Relaxed structures: WTe2 on PtTeS

In the stack, the two sheets are strained by up to about 3% to share a cell.

The stack (Pt12S12Te38W13), relaxed in r2SCAN+rVV10:
75
Lattice="12.8912 0 0 -6.4456 11.1641 0 0 0 23.7199" pbc="T T F"
Te 10.739 0 6.978
Te 1.076 1.861 6.979
Te 7.518 1.861 6.978
Te -2.147 3.723 6.978
Te 4.298 3.721 6.979
Te 1.075 5.585 6.976
Te 7.52 5.582 6.98
Te -2.146 7.443 6.974
Te 4.296 7.444 6.978
Te -5.37 9.3 6.978
Te 1.072 9.304 6.973
Te -2.149 11.161 6.975
Pt 6.444 0.001 8.448
Pt 3.224 1.86 8.449
Pt 9.667 1.862 8.448
Pt 0.002 3.722 8.447
Pt -3.223 5.582 8.449
Pt 3.225 5.582 8.449
Pt 0 7.443 8.449
Pt -3.223 9.302 8.448
Pt 3.221 9.303 8.448
Pt 6.445 11.162 8.445
Pt 6.445 3.722 8.452
Pt 6.445 7.441 8.451
S 8.587 0.006 9.67
S -1.072 1.865 9.656
S 5.375 1.855 9.675
S 2.158 3.718 9.667
S 8.597 3.731 9.673
S -1.068 5.588 9.671
S 5.369 5.581 9.677
S 2.147 7.443 9.675
S 8.592 7.44 9.674
S -1.074 9.302 9.676
S 5.36 9.303 9.666
S -4.298 11.153 9.663
Te 2.295 0.753 13.142
Te 8.24 2.454 13.132
Te 4.77 3.324 13.128
Te 1.294 4.182 13.139
Te -2.177 5.032 13.133
Te 7.252 5.893 13.127
Te 3.784 6.753 13.128
Te 0.308 7.612 13.126
Te -3.158 8.474 13.129
Te 6.27 9.33 13.14
Te 2.794 10.182 13.134
Te -0.681 11.05 13.127
Te 11.711 1.597 13.15
W 0.313 0.17 14.927
W 9.726 1.026 14.925
W 6.257 1.888 14.919
W 2.79 2.751 14.924
W -0.684 3.607 14.925
W 8.736 4.462 14.922
W 5.27 5.323 14.92
W 1.797 6.184 14.92
W -1.674 7.04 14.918
W 7.751 7.896 14.921
W 4.279 8.756 14.922
W 0.805 9.616 14.918
W -2.663 10.476 14.92
Te 2.294 0.743 16.709
Te 11.713 1.601 16.71
Te 8.242 2.46 16.708
Te 4.773 3.319 16.707
Te 1.301 4.178 16.709
Te -2.17 5.037 16.708
Te 7.252 5.895 16.708
Te 3.781 6.754 16.707
Te 0.309 7.613 16.706
Te -3.16 8.472 16.707
Te 6.261 9.33 16.708
Te 2.789 10.188 16.708
Te -0.681 11.048 16.706
